Relaxed structures from a DFT study of interstitial N at the (101) twin boundary in MnP-type NiSi

They can include metastable forms and reference structures, such as a clean host or a free molecule. Learned potentials proposed many of the starting structures, and made any amorphous part.

A slab (1 N, 112 Ni and 112 Si atoms), relaxed in r2SCAN with the first 40 atoms held:
225
Lattice="6.6893 7.5588 0 -6.6893 7.5588 0 0 0 38.27" pbc="T T F"
Ni -0.835 4.032 16.086
Ni -0.835 11.591 16.086
Ni 2.51 3.987 16.232
Si -2.513 5.596 16.167
Si 0.843 5.596 16.166
Si 4.176 5.596 16.167
Ni 2.51 11.546 16.232
Si 0.843 13.155 16.166
Ni -5.717 7.916 16.297
Ni -2.641 7.917 16.297
Ni 0.972 7.916 16.297
Ni 4.048 7.916 16.297
Ni -2.233 2.606 17.647
Ni 0.563 2.605 17.648
Ni -2.233 10.165 17.647
Ni 0.563 10.163 17.648
Si -0.835 8.24 17.679
Si 5.854 8.24 17.679
Si -4.179 8.942 17.774
Si 2.51 8.942 17.774
Si -4.178 5.164 18.203
Si 2.511 5.164 18.203
Si -0.835 4.461 18.295
Ni -2.232 6.383 18.331
Ni 0.562 6.382 18.329
Ni 4.457 6.383 18.331
Si -0.835 12.02 18.295
Ni 0.562 13.941 18.329
Ni -2.638 4.144 19.686
Ni 0.971 4.143 19.681
Ni -2.638 11.704 19.686
Ni 0.971 11.702 19.681
Si 0.845 1.825 19.814
Ni -4.18 7.777 19.752
Ni 2.509 7.777 19.752
Si -2.514 9.383 19.81
Si 0.845 9.383 19.814
Si 4.175 9.383 19.81
Ni -0.833 7.823 19.89
Ni 5.856 7.823 19.89
Ni -6.106 7.145 6.429
Ni 1.087 7.15 6.433
Si -4.839 8.888 6.443
Ni -0.888 3.612 6.458
Si -4.143 5.905 6.48
Si -0.876 5.906 6.48
Si -0.198 8.881 6.459
Ni 2.557 11.17 6.462
Ni 2.681 3.349 6.553
Si 2.664 5.56 6.604
Ni 4.178 7.26 6.558
Ni -1.016 10.907 6.55
Si -0.998 13.118 6.603
N -2.511 6.808 6.743
Ni -2.516 8.799 6.678
Si -0.872 1.349 6.941
Si 2.542 8.908 6.952
Si 0.83 3.199 7.844
Si 0.836 10.757 7.844
Si -2.508 3.197 7.862
Si -2.511 10.598 8.103
Si 0.883 6.277 8.487
Si -2.509 6.399 8.543
Si 0.784 13.838 8.485
Si 4.181 6.244 8.582
Ni 0.721 0.989 8.736
Ni -4.168 4.797 8.687
Ni -0.852 4.796 8.688
Ni 0.93 8.547 8.737
Ni 4.188 8.555 8.744
Ni 2.509 4.65 8.791
Ni -0.837 12.208 8.79
Ni -2.5 8.553 9.153
Ni -4.247 6.936 10.12
Ni -0.772 6.932 10.129
Ni 2.514 6.901 10.148
Ni -2.511 3.227 10.152
Ni 0.772 3.226 10.165
Ni 5.845 6.898 10.154
Ni 0.897 10.784 10.167
Si -0.866 1.607 10.305
Si -4.291 9.201 10.303
Si -0.73 9.197 10.33
Si 2.536 9.17 10.286
Ni -2.51 10.773 10.318
Si -4.173 4.756 10.949
Si -0.845 4.749 10.954
Si 2.489 4.706 11.019
Si -0.816 12.259 11.022
Si 0.853 6.625 11.717
Si 4.183 6.622 11.714
Si -2.507 6.682 11.667
Si 0.816 14.185 11.716
Si 0.807 2.182 12.278
Si -2.506 9.698 12.331
Si 0.866 9.741 12.281
Si 4.183 9.753 12.273
Ni -4.213 8.155 12.44
Ni 2.526 8.157 12.444
Ni -2.515 4.455 12.523
Ni -0.803 8.152 12.485
Ni 5.839 8.156 12.486
Ni 0.812 4.43 12.559
Ni -2.513 11.976 12.571
Ni 0.874 11.99 12.558
Ni -0.846 2.792 13.849
Ni 2.493 2.819 13.856
Ni -0.822 10.341 13.851
Ni 2.52 10.387 13.855
Ni -5.862 6.644 13.982
Ni 0.834 6.643 13.983
Ni 4.184 6.636 13.979
Ni -2.505 6.656 13.953
Si -0.85 5.086 14.114
Si -0.83 12.63 14.111
Si -4.17 5.083 14.173
Si 2.502 5.068 14.173
Si -4.184 8.18 14.672
Si 2.513 8.181 14.673
Si -0.831 8.143 14.799
Si 5.849 8.146 14.797
Si 0.828 2.522 15.407
Si -2.507 10.082 15.399
Si 0.84 10.081 15.408
Si 4.184 10.079 15.408
Si -2.505 6.311 20.572
Si 0.834 6.307 20.57
Si 4.185 6.311 20.572
Si 0.833 13.866 20.57
Si -0.834 4.372 21.179
Si -0.834 11.93 21.178
Si 2.508 4.408 21.303
Si 2.508 11.967 21.303
Si -4.18 8.863 21.81
Si 2.51 8.863 21.81
Si -0.835 1.305 21.868
Si -0.836 8.864 21.868
Ni -2.504 2.869 22.01
Ni 0.832 2.871 22.004
Ni -2.504 10.428 22.01
Ni 0.832 10.429 22.004
Ni -4.183 6.613 22.124
Ni -0.834 6.577 22.129
Ni 2.506 6.613 22.124
Ni -0.834 14.136 22.129
Ni -5.846 8.218 23.444
Ni -2.512 8.216 23.44
Ni 0.844 8.218 23.444
Ni 4.177 8.216 23.439
Ni -0.828 4.377 23.49
Ni 2.505 4.377 23.532
Ni -0.828 11.936 23.49
Ni 2.505 11.936 23.532
Si -2.505 5.95 23.67
Si 0.837 5.966 23.692
Si 4.184 5.95 23.67
Si 0.837 13.525 23.693
Si -2.506 2.86 24.276
Si 0.835 2.861 24.274
Si -2.506 10.419 24.276
Si 0.835 10.42 24.274
Si -0.828 0.939 25.006
Si -4.186 8.503 25.012
Si -0.828 8.498 25.006
Si 2.504 8.503 25.011
Si -4.188 5.414 25.646
Si -0.829 5.405 25.633
Si 2.501 5.413 25.647
Si -0.829 12.964 25.633
Ni -0.837 3.151 25.838
Ni 2.509 3.154 25.845
Ni -5.855 6.988 25.84
Ni -2.508 6.994 25.759
Ni 0.834 6.988 25.84
Ni 4.182 6.994 25.759
Ni -0.836 10.709 25.839
Ni 2.509 10.713 25.844
Ni -2.505 4.74 27.179
Ni 4.184 4.74 27.178
Ni 0.836 4.794 27.215
Ni 0.837 12.352 27.215
Ni -4.193 8.472 27.278
Ni -0.821 8.472 27.277
Ni 2.496 8.472 27.277
Ni 5.869 8.472 27.277
Si 0.837 2.507 27.407
Si -2.508 10.056 27.445
Si 0.837 10.066 27.406
Si 4.182 10.056 27.444
Si -2.506 6.923 27.983
Si 4.183 6.923 27.983
Si -5.852 6.979 28.201
Si 0.837 6.979 28.201
Si -4.161 5.038 28.791
Si -0.853 5.038 28.793
Si 2.528 5.037 28.791
Si -0.852 12.596 28.792
Si -0.847 1.981 29.342
Si -4.171 9.539 29.35
Si -0.846 9.54 29.344
Si 2.52 9.538 29.347
Ni 0.837 3.503 29.45
Ni 0.838 11.062 29.45
Ni -2.509 3.542 29.62
Ni -2.509 11.1 29.619
Ni -3.93 7.23 29.695
Ni -1.084 7.232 29.696
Ni 2.76 7.23 29.695
Ni 5.604 7.231 29.695
Ni -0.412 5.069 30.997
Ni 2.09 5.07 30.995
Si -2.506 5.745 30.988
Si 4.183 5.746 30.988
Ni -0.413 12.627 30.996
Ni 2.09 12.629 30.996
Si -5.853 7.018 31.054
Si 0.838 7.018 31.054
Si -2.504 8.933 31.167
Si 4.185 8.93 31.167
Ni -0.339 1.405 31.417
Ni -4.668 8.955 31.429
Ni -0.339 8.962 31.42
Ni 2.021 8.958 31.426
Si 0.847 3.3 31.799
Si 0.842 10.859 31.799

A slab (112 Ni and 112 Si atoms), relaxed in r2SCAN with the first 40 atoms held:
224
Lattice="6.6893 7.5588 0 -6.6893 7.5588 0 0 0 38.27" pbc="T T F"
Ni -0.835 4.032 16.086
Ni -0.835 11.591 16.086
Ni 2.51 3.987 16.232
Si -2.513 5.596 16.167
Si 0.843 5.596 16.166
Si 4.176 5.596 16.167
Ni 2.51 11.546 16.232
Si 0.843 13.155 16.166
Ni -5.717 7.916 16.297
Ni -2.641 7.917 16.297
Ni 0.972 7.916 16.297
Ni 4.048 7.916 16.297
Ni -2.233 2.606 17.647
Ni 0.563 2.605 17.648
Ni -2.233 10.165 17.647
Ni 0.563 10.163 17.648
Si -0.835 8.24 17.679
Si 5.854 8.24 17.679
Si -4.179 8.942 17.774
Si 2.51 8.942 17.774
Si -4.178 5.164 18.203
Si 2.511 5.164 18.203
Si -0.835 4.461 18.295
Ni -2.232 6.383 18.331
Ni 0.562 6.382 18.329
Ni 4.457 6.383 18.331
Si -0.835 12.02 18.295
Ni 0.562 13.941 18.329
Ni -2.638 4.144 19.686
Ni 0.971 4.143 19.681
Ni -2.638 11.704 19.686
Ni 0.971 11.702 19.681
Si 0.845 1.825 19.814
Ni -4.18 7.777 19.752
Ni 2.509 7.777 19.752
Si -2.514 9.383 19.81
Si 0.845 9.383 19.814
Si 4.175 9.383 19.81
Ni -0.833 7.823 19.89
Ni 5.856 7.823 19.89
Ni -0.878 3.601 6.438
Ni 2.544 11.161 6.444
Ni 2.679 3.183 6.534
Si -4.503 5.842 6.507
Si -0.509 5.833 6.507
Ni 1.348 7.131 6.527
Ni -1.026 10.733 6.532
Si -1.114 12.95 6.55
Ni 0.31 14.679 6.511
Si 2.768 5.399 6.551
Ni 4.176 7.197 6.565
Si -0.264 8.632 6.726
Si -4.803 8.651 6.699
Ni -2.531 8.607 6.751
Si -0.997 1.378 6.908
Si 2.664 8.937 6.932
Si 0.823 3.183 7.819
Si 0.836 10.736 7.815
Si -2.509 3.202 7.863
Si -2.513 6.556 8.114
Si -2.517 10.479 8.102
Ni -4.107 4.86 8.643
Ni -0.92 4.861 8.646
Si 0.955 6.214 8.571
Si 4.181 6.213 8.597
Si 0.706 13.773 8.562
Ni 0.621 0.961 8.733
Ni 1.018 8.519 8.738
Ni 2.567 4.568 8.796
Ni 4.197 8.54 8.769
Ni -0.9 12.123 8.794
Ni -2.502 8.482 9.2
Ni 0.745 3.223 10.137
Ni -4.283 6.929 10.115
Ni -0.737 6.926 10.129
Ni 0.921 10.779 10.137
Ni -2.51 3.262 10.15
Ni 2.556 6.89 10.169
Ni 5.805 6.886 10.175
Si -0.894 1.611 10.344
Si -4.332 9.181 10.292
Si -0.694 9.178 10.321
Si 2.566 9.174 10.319
Ni -2.512 10.716 10.324
Si -4.164 4.774 10.92
Si -0.857 4.769 10.929
Si 2.496 4.679 11.022
Si -0.823 12.231 11.023
Si -2.508 6.719 11.612
Si 0.866 6.622 11.716
Si 4.183 6.586 11.748
Si 0.803 14.182 11.713
Si 0.8 2.184 12.278
Si -2.507 9.666 12.336
Si 0.874 9.742 12.279
Si 4.181 9.774 12.286
Ni -4.234 8.152 12.442
Ni 0.8 4.43 12.545
Ni -2.519 4.476 12.512
Ni -0.784 8.149 12.488
Ni 2.537 8.156 12.452
Ni 5.827 8.156 12.495
Ni 0.885 11.99 12.543
Ni -2.512 11.947 12.579
Ni -0.819 10.336 13.849
Ni -0.845 2.796 13.853
Ni 2.491 2.815 13.853
Ni -2.507 6.657 13.93
Ni 2.517 10.392 13.859
Ni -5.871 6.643 13.981
Ni 0.842 6.64 13.983
Ni 4.186 6.632 13.993
Si -0.853 5.092 14.111
Si -0.827 12.621 14.108
Si -4.17 5.09 14.171
Si 2.501 5.061 14.171
Si -4.185 8.174 14.67
Si 2.513 8.184 14.679
Si -0.83 8.138 14.796
Si 5.849 8.149 14.805
Si 0.83 2.521 15.408
Si -2.507 10.08 15.396
Si 0.838 10.08 15.41
Si 4.182 10.081 15.409
Si -2.505 6.311 20.572
Si 0.834 6.307 20.57
Si 4.185 6.31 20.572
Si 0.833 13.866 20.57
Si -0.834 4.372 21.178
Si -0.834 11.93 21.178
Si 2.508 4.408 21.303
Si 2.508 11.967 21.302
Si -4.18 8.863 21.81
Si 2.51 8.863 21.81
Si -0.835 1.306 21.867
Si -0.836 8.865 21.867
Ni -2.504 2.869 22.01
Ni 0.832 2.871 22.004
Ni -2.504 10.428 22.01
Ni 0.832 10.429 22.004
Ni -4.183 6.613 22.123
Ni -0.834 6.577 22.128
Ni 2.506 6.613 22.123
Ni -0.834 14.136 22.128
Ni -5.846 8.218 23.443
Ni -2.513 8.216 23.439
Ni 0.844 8.218 23.443
Ni 4.177 8.217 23.438
Ni -0.828 4.377 23.489
Ni 2.505 4.378 23.531
Ni -0.828 11.936 23.489
Ni 2.505 11.936 23.531
Si -2.505 5.95 23.669
Si 0.837 5.966 23.692
Si 4.184 5.95 23.669
Si 0.837 13.525 23.692
Si -2.506 2.861 24.275
Si 0.835 2.861 24.274
Si -2.506 10.419 24.275
Si 0.834 10.42 24.274
Si -0.828 0.939 25.005
Si -4.186 8.503 25.01
Si -0.828 8.498 25.005
Si 2.504 8.504 25.01
Si -4.188 5.414 25.646
Si -0.829 5.406 25.632
Si 2.501 5.414 25.646
Si -0.829 12.964 25.632
Ni -0.837 3.151 25.838
Ni 2.509 3.154 25.844
Ni -5.855 6.988 25.838
Ni -2.508 6.994 25.758
Ni 0.834 6.988 25.838
Ni 4.182 6.994 25.758
Ni -0.837 10.71 25.838
Ni 2.509 10.713 25.843
Ni -2.505 4.741 27.178
Ni 4.184 4.74 27.178
Ni 0.837 4.794 27.214
Ni 0.836 12.353 27.214
Ni -4.194 8.473 27.277
Ni -0.82 8.473 27.275
Ni 2.496 8.473 27.276
Ni 5.869 8.473 27.275
Si 0.837 2.508 27.406
Si -2.508 10.056 27.443
Si 0.837 10.067 27.406
Si 4.181 10.057 27.443
Si -2.506 6.924 27.981
Si 4.183 6.924 27.981
Si -5.853 6.981 28.199
Si 0.838 6.981 28.199
Si -4.161 5.039 28.789
Si -0.852 5.038 28.792
Si 2.528 5.038 28.79
Si -0.852 12.597 28.792
Si -0.848 1.983 29.339
Si -4.171 9.54 29.348
Si -0.847 9.542 29.34
Si 2.519 9.539 29.347
Ni 0.837 3.504 29.45
Ni 0.838 11.063 29.45
Ni -2.509 3.543 29.618
Ni -2.509 11.101 29.617
Ni -3.929 7.232 29.693
Ni -1.084 7.233 29.694
Ni 2.761 7.231 29.693
Ni 5.604 7.233 29.694
Ni -0.411 5.071 30.997
Ni 2.09 5.073 30.994
Si -2.505 5.747 30.986
Si 4.184 5.745 30.986
Ni -0.411 12.63 30.996
Ni 2.091 12.632 30.994
Si -5.852 7.02 31.05
Si 0.838 7.02 31.051
Si -2.503 8.925 31.165
Si 4.187 8.932 31.166
Ni -0.337 1.408 31.414
Ni -4.666 8.956 31.427
Ni -0.337 8.966 31.415
Ni 2.023 8.957 31.427
Si 0.849 3.302 31.797
Si 0.848 10.861 31.797

A slab (1 N, 112 Ni and 112 Si atoms), relaxed in r2SCAN with the first 40 atoms held:
225
Lattice="6.6893 7.5588 0 -6.6893 7.5588 0 0 0 38.27" pbc="T T F"
Ni -0.835 4.032 16.086
Ni -0.835 11.591 16.086
Ni 2.51 3.987 16.232
Si -2.513 5.596 16.167
Si 0.843 5.596 16.166
Si 4.176 5.596 16.167
Ni 2.51 11.546 16.232
Si 0.843 13.155 16.166
Ni -5.717 7.916 16.297
Ni -2.641 7.917 16.297
Ni 0.972 7.916 16.297
Ni 4.048 7.916 16.297
Ni -2.233 2.606 17.647
Ni 0.563 2.605 17.648
Ni -2.233 10.165 17.647
Ni 0.563 10.163 17.648
Si -0.835 8.24 17.679
Si 5.854 8.24 17.679
Si -4.179 8.942 17.774
Si 2.51 8.942 17.774
Si -4.178 5.164 18.203
Si 2.511 5.164 18.203
Si -0.835 4.461 18.295
Ni -2.232 6.383 18.331
Ni 0.562 6.382 18.329
Ni 4.457 6.383 18.331
Si -0.835 12.02 18.295
Ni 0.562 13.941 18.329
Ni -2.638 4.144 19.686
Ni 0.971 4.143 19.681
Ni -2.638 11.704 19.686
Ni 0.971 11.702 19.681
Si 0.845 1.825 19.814
Ni -4.18 7.777 19.752
Ni 2.509 7.777 19.752
Si -2.514 9.383 19.81
Si 0.845 9.383 19.814
Si 4.175 9.383 19.81
Ni -0.833 7.823 19.89
Ni 5.856 7.823 19.89
Ni -0.836 3.483 6.493
Ni 2.509 3.48 6.497
Si -4.181 5.721 6.548
Si 2.511 5.721 6.548
Ni -5.85 7.279 6.548
Ni -2.512 7.28 6.549
Ni 0.842 7.28 6.548
Ni 4.18 7.279 6.549
Ni -0.836 11.04 6.493
Ni 2.509 11.039 6.497
Si -0.836 5.726 6.551
Si -0.835 13.282 6.55
Si -0.836 1.274 7.085
Si -4.182 8.832 7.094
Si -0.836 8.831 7.087
Si 2.51 8.832 7.094
Si -2.506 3.148 7.88
Si 0.835 3.147 7.88
Si -2.506 10.706 7.88
Si 0.835 10.706 7.88
Si -2.507 6.268 8.539
Si 0.837 6.268 8.538
Si 4.184 6.268 8.539
Si 0.836 13.827 8.539
Ni -0.835 4.717 8.748
Ni 2.51 4.717 8.748
Ni -0.835 12.274 8.749
Ni 2.509 12.276 8.748
Ni 0.831 0.974 8.788
Ni -2.503 8.533 8.789
Ni 0.832 8.533 8.788
Ni 4.187 8.533 8.788
Ni -4.181 6.922 10.15
Ni 2.51 6.922 10.15
Ni -2.508 3.211 10.178
Ni 0.835 3.211 10.178
Ni -0.835 6.919 10.156
Ni 5.854 6.919 10.156
Ni -2.508 10.769 10.178
Ni 0.836 10.769 10.178
Si -0.837 1.619 10.32
Si -4.182 9.183 10.303
Si -0.837 9.178 10.319
Si 2.509 9.183 10.303
Si -0.834 4.714 10.988
Si 2.511 4.719 10.983
Si -0.834 12.272 10.988
Si 2.511 12.278 10.983
Si -5.854 6.637 11.705
Si -2.506 6.638 11.704
Si 0.835 6.638 11.704
Si 4.184 6.638 11.705
Si 0.837 2.176 12.283
Si -2.505 9.734 12.283
Si 0.837 9.735 12.283
Si 4.184 9.734 12.283
Ni -4.18 8.157 12.445
Ni 2.51 8.157 12.445
Ni -0.834 8.155 12.488
Ni 5.856 8.156 12.488
Ni -2.512 4.43 12.55
Ni 0.845 4.431 12.551
Ni -2.512 11.989 12.551
Ni 0.845 11.99 12.551
Ni -0.836 2.787 13.848
Ni -0.836 10.346 13.849
Ni -4.181 10.383 13.854
Ni 2.509 10.383 13.854
Ni -5.858 6.643 13.975
Ni -2.504 6.643 13.975
Ni 0.832 6.643 13.975
Ni 4.186 6.643 13.975
Si -0.836 5.077 14.112
Si -0.836 12.636 14.112
Si -4.18 5.074 14.173
Si 2.51 5.074 14.173
Si -4.18 8.181 14.673
Si 2.51 8.181 14.674
Si -0.835 8.145 14.798
Si 5.854 8.145 14.798
Si 0.834 2.522 15.405
Si -2.506 10.081 15.405
Si 0.834 10.081 15.406
Si 4.183 10.08 15.405
Si -2.507 6.311 20.572
Si 0.834 6.308 20.57
Si 4.187 6.31 20.573
Si 0.834 13.865 20.567
Si -0.833 4.375 21.177
Si -0.833 11.929 21.18
Si 2.508 4.411 21.302
Si 2.508 11.964 21.304
Si -4.182 8.862 21.81
Si 2.513 8.866 21.809
Si -0.832 1.305 21.868
Si -0.839 8.868 21.867
Ni -2.499 2.87 22.012
Ni 0.832 2.872 22.007
Ni -2.508 10.429 22.012
Ni 0.833 10.429 22.007
Ni -4.187 6.611 22.124
Ni -0.835 6.581 22.125
Ni 2.508 6.617 22.119
Ni -0.829 14.134 22.129
Ni -5.845 8.22 23.446
Ni -2.52 8.221 23.438
Ni 0.844 8.226 23.434
Ni 4.186 8.221 23.438
Ni -0.828 4.38 23.488
Ni 2.505 4.38 23.53
Ni -0.83 11.934 23.493
Ni 2.509 11.935 23.534
Si -2.505 5.953 23.662
Si 0.838 5.973 23.687
Si 4.184 5.953 23.662
Si 0.838 13.523 23.697
Si -2.496 2.865 24.282
Si 0.835 2.866 24.274
Si -2.515 10.424 24.282
Si 0.835 10.421 24.28
Si -0.824 0.948 25.015
Si -4.189 8.513 25.019
Si -0.83 8.501 24.996
Si 2.507 8.507 25
Si -4.191 5.411 25.647
Si -0.825 5.414 25.625
Si 2.498 5.422 25.638
Si -0.825 12.962 25.633
Ni -2.517 7.001 25.745
Ni 4.192 7 25.745
Ni -5.854 6.994 25.832
Ni 0.835 7.002 25.83
Ni -0.84 10.709 25.84
Ni 2.514 10.712 25.846
Ni -0.819 3.154 25.853
Ni 2.493 3.158 25.858
Ni -2.5 4.765 27.166
Ni 0.837 4.806 27.218
Ni 4.18 4.764 27.166
Ni 0.838 12.336 27.229
Ni -0.801 0.93 27.294
Ni -4.211 8.489 27.294
Ni -0.856 8.493 27.257
Ni 2.534 8.493 27.257
Si 0.838 10.05 27.417
Si 0.838 2.518 27.473
Si -2.553 10.085 27.466
Si 4.23 10.086 27.467
Si -2.515 6.942 27.958
Si 4.194 6.942 27.958
Si -5.851 6.979 28.177
Si 0.838 7.021 28.169
Si -4.163 5.029 28.787
Si -0.845 5.089 28.77
Si 2.521 5.09 28.769
Si -0.849 12.587 28.788
Si -0.949 9.58 29.3
Si 2.623 9.58 29.299
Si -0.868 1.982 29.458
Ni 0.839 3.537 29.474
Si -4.146 9.54 29.46
Ni 0.838 11 29.489
Ni -2.464 3.631 29.602
Ni -1.044 7.279 29.622
Ni 2.721 7.279 29.621
Ni -2.551 11.189 29.601
Ni -3.943 7.228 29.659
Ni 5.62 7.229 29.659
Si -5.851 6.902 30.89
Ni -0.407 5.204 30.953
Ni 2.086 5.204 30.953
Ni -0.448 12.581 30.985
Ni 2.126 12.579 30.986
Si 0.84 7.177 31.055
Si -2.506 5.849 31.199
Si 4.183 5.851 31.2
Ni -0.374 9.121 31.326
Ni 2.052 9.122 31.325
Si -2.466 8.291 31.399
Si 4.145 8.292 31.398
Ni -0.35 1.216 31.516
Ni -4.66 8.771 31.52
Si 0.84 3.547 31.792
Si 0.838 10.943 31.886
N 0.84 2.109 32.65

A slab (1 N, 112 Ni and 112 Si atoms), relaxed in r2SCAN with the first 40 atoms held:
225
Lattice="6.6893 7.5588 0 -6.6893 7.5588 0 0 0 38.27" pbc="T T F"
Ni -0.835 4.032 16.086
Ni -0.835 11.591 16.086
Ni 2.51 3.987 16.232
Si -2.513 5.596 16.167
Si 0.843 5.596 16.166
Si 4.176 5.596 16.167
Ni 2.51 11.546 16.232
Si 0.843 13.155 16.166
Ni -5.717 7.916 16.297
Ni -2.641 7.917 16.297
Ni 0.972 7.916 16.297
Ni 4.048 7.916 16.297
Ni -2.233 2.606 17.647
Ni 0.563 2.605 17.648
Ni -2.233 10.165 17.647
Ni 0.563 10.163 17.648
Si -0.835 8.24 17.679
Si 5.854 8.24 17.679
Si -4.179 8.942 17.774
Si 2.51 8.942 17.774
Si -4.178 5.164 18.203
Si 2.511 5.164 18.203
Si -0.835 4.461 18.295
Ni -2.232 6.383 18.331
Ni 0.562 6.382 18.329
Ni 4.457 6.383 18.331
Si -0.835 12.02 18.295
Ni 0.562 13.941 18.329
Ni -2.638 4.144 19.686
Ni 0.971 4.143 19.681
Ni -2.638 11.704 19.686
Ni 0.971 11.702 19.681
Si 0.845 1.825 19.814
Ni -4.18 7.777 19.752
Ni 2.509 7.777 19.752
Si -2.514 9.383 19.81
Si 0.845 9.383 19.814
Si 4.175 9.383 19.81
Ni -0.833 7.823 19.89
Ni 5.856 7.823 19.89
N -4.161 7.445 5.906
Si -3.924 5.755 6.375
Ni -0.83 3.413 6.477
Ni 2.502 3.407 6.486
Si 2.452 5.618 6.532
Ni -6.002 7.265 6.548
Ni -2.206 7.296 6.531
Ni -0.807 11.113 6.485
Ni 2.491 11.126 6.46
Si -0.674 5.664 6.556
Ni 0.95 7.286 6.565
Ni 3.927 7.303 6.577
Si -1.024 13.362 6.569
Si -0.93 1.193 7.102
Si -4.113 8.786 7.063
Si -0.711 8.898 7.069
Si 2.446 8.958 7.071
Si -2.482 10.718 7.848
Si 0.828 3.096 7.86
Si -2.523 3.175 7.872
Si 0.841 10.775 7.902
Si -2.416 6.276 8.525
Si 0.856 6.273 8.569
Si 4.116 6.278 8.567
Si 0.781 13.824 8.554
Ni -4.166 4.801 8.704
Ni -0.796 4.679 8.754
Ni 2.492 4.677 8.759
Ni -5.835 8.516 8.775
Ni -2.47 8.544 8.76
Ni 0.854 8.566 8.806
Ni 4.127 8.556 8.788
Ni -0.887 12.298 8.759
Ni -4.162 6.923 10.117
Ni -2.506 3.216 10.169
Ni 0.845 3.176 10.167
Ni -0.809 6.921 10.166
Ni 2.494 6.924 10.173
Ni 5.821 6.918 10.162
Ni -2.519 10.75 10.164
Ni 0.836 10.8 10.185
Si -0.845 1.61 10.297
Si -4.168 9.169 10.293
Si -0.828 9.185 10.324
Si 2.501 9.202 10.334
Si -4.169 4.731 10.956
Si -0.822 4.704 10.99
Si 2.503 4.71 10.993
Si -0.852 12.27 10.995
Si -5.855 6.647 11.681
Si -2.495 6.638 11.695
Si 0.836 6.622 11.733
Si 4.169 6.63 11.726
Si 0.833 2.163 12.274
Si -2.503 9.73 12.281
Si 0.834 9.748 12.292
Si 4.187 9.737 12.281
Ni -4.175 8.148 12.434
Ni -2.513 4.434 12.542
Ni -0.826 8.158 12.492
Ni 2.505 8.165 12.456
Ni 5.846 8.152 12.486
Ni 0.851 12.003 12.538
Ni 0.843 4.417 12.562
Ni -2.518 11.982 12.561
Ni -0.834 2.785 13.846
Ni -0.84 10.349 13.85
Ni -4.183 10.377 13.85
Ni 2.513 10.386 13.856
Ni -5.855 6.642 13.963
Ni -2.503 6.643 13.97
Ni 0.829 6.646 13.992
Ni 4.183 6.645 13.989
Si -0.84 5.076 14.112
Si -0.832 12.638 14.11
Si -4.179 5.076 14.17
Si 2.507 5.072 14.175
Si -4.18 8.177 14.668
Si 2.51 8.188 14.68
Si -0.838 8.148 14.801
Si 5.857 8.143 14.795
Si 0.835 2.52 15.405
Si -2.51 10.08 15.405
Si 0.833 10.084 15.405
Si 4.187 10.081 15.405
Si -2.505 6.311 20.572
Si 0.833 6.308 20.57
Si 4.185 6.311 20.572
Si 0.834 13.866 20.57
Si -0.834 4.372 21.178
Si -0.834 11.931 21.178
Si 2.508 4.409 21.302
Si 2.508 11.967 21.302
Si -4.18 8.863 21.81
Si 2.51 8.863 21.81
Si -0.835 1.306 21.867
Si -0.835 8.865 21.867
Ni -2.504 2.869 22.009
Ni 0.832 2.871 22.004
Ni -2.504 10.428 22.009
Ni 0.832 10.43 22.004
Ni -4.183 6.613 22.123
Ni -0.834 6.577 22.129
Ni 2.506 6.613 22.123
Ni -0.833 14.136 22.128
Ni -5.846 8.218 23.443
Ni -2.513 8.217 23.438
Ni 0.844 8.218 23.443
Ni 4.177 8.217 23.439
Ni -0.828 4.377 23.49
Ni 2.505 4.378 23.531
Ni -0.828 11.936 23.49
Ni 2.505 11.937 23.531
Si -2.505 5.951 23.669
Si 0.837 5.966 23.692
Si 4.184 5.951 23.669
Si 0.837 13.525 23.692
Si -2.506 2.861 24.275
Si 0.835 2.861 24.274
Si -2.506 10.42 24.275
Si 0.835 10.42 24.274
Si -0.828 0.939 25.005
Si -4.185 8.504 25.011
Si -0.828 8.498 25.005
Si 2.504 8.504 25.011
Si -4.188 5.414 25.646
Si -0.829 5.406 25.632
Si 2.501 5.414 25.646
Si -0.829 12.965 25.632
Ni -0.836 3.151 25.838
Ni 2.509 3.155 25.843
Ni -5.855 6.988 25.838
Ni -2.508 6.995 25.758
Ni 0.834 6.989 25.838
Ni 4.182 6.995 25.758
Ni -0.836 10.71 25.838
Ni 2.509 10.713 25.844
Ni -2.505 4.741 27.177
Ni 4.184 4.741 27.177
Ni 0.837 4.795 27.214
Ni 0.837 12.354 27.214
Ni -4.193 8.473 27.277
Ni -0.821 8.473 27.276
Ni 2.496 8.473 27.277
Ni 5.869 8.473 27.275
Si 0.837 2.509 27.406
Si -2.508 10.057 27.443
Si 0.837 10.067 27.406
Si 4.182 10.057 27.443
Si -2.506 6.924 27.981
Si 4.183 6.924 27.981
Si -5.852 6.981 28.199
Si 0.837 6.981 28.199
Si -4.161 5.039 28.79
Si -0.852 5.039 28.791
Si 2.528 5.039 28.79
Si -0.852 12.598 28.791
Si -0.847 1.983 29.34
Si -4.171 9.541 29.348
Si -0.847 9.542 29.341
Si 2.519 9.54 29.348
Ni 0.837 3.505 29.449
Ni 0.837 11.064 29.449
Ni -2.508 3.544 29.617
Ni -2.508 11.102 29.617
Ni -3.929 7.232 29.693
Ni -1.085 7.233 29.694
Ni 2.76 7.232 29.693
Ni 5.604 7.233 29.693
Ni -0.412 5.071 30.995
Ni 2.09 5.073 30.994
Si -2.506 5.747 30.986
Si 4.184 5.747 30.986
Ni -0.412 12.63 30.995
Ni 2.09 12.632 30.994
Si -5.853 7.019 31.051
Si 0.837 7.019 31.05
Si -2.503 8.93 31.166
Si 4.186 8.929 31.165
Ni -0.338 1.407 31.415
Ni -4.667 8.956 31.427
Ni -0.338 8.964 31.416
Ni 2.022 8.957 31.427
Si 0.847 3.301 31.797
Si 0.846 10.86 31.796
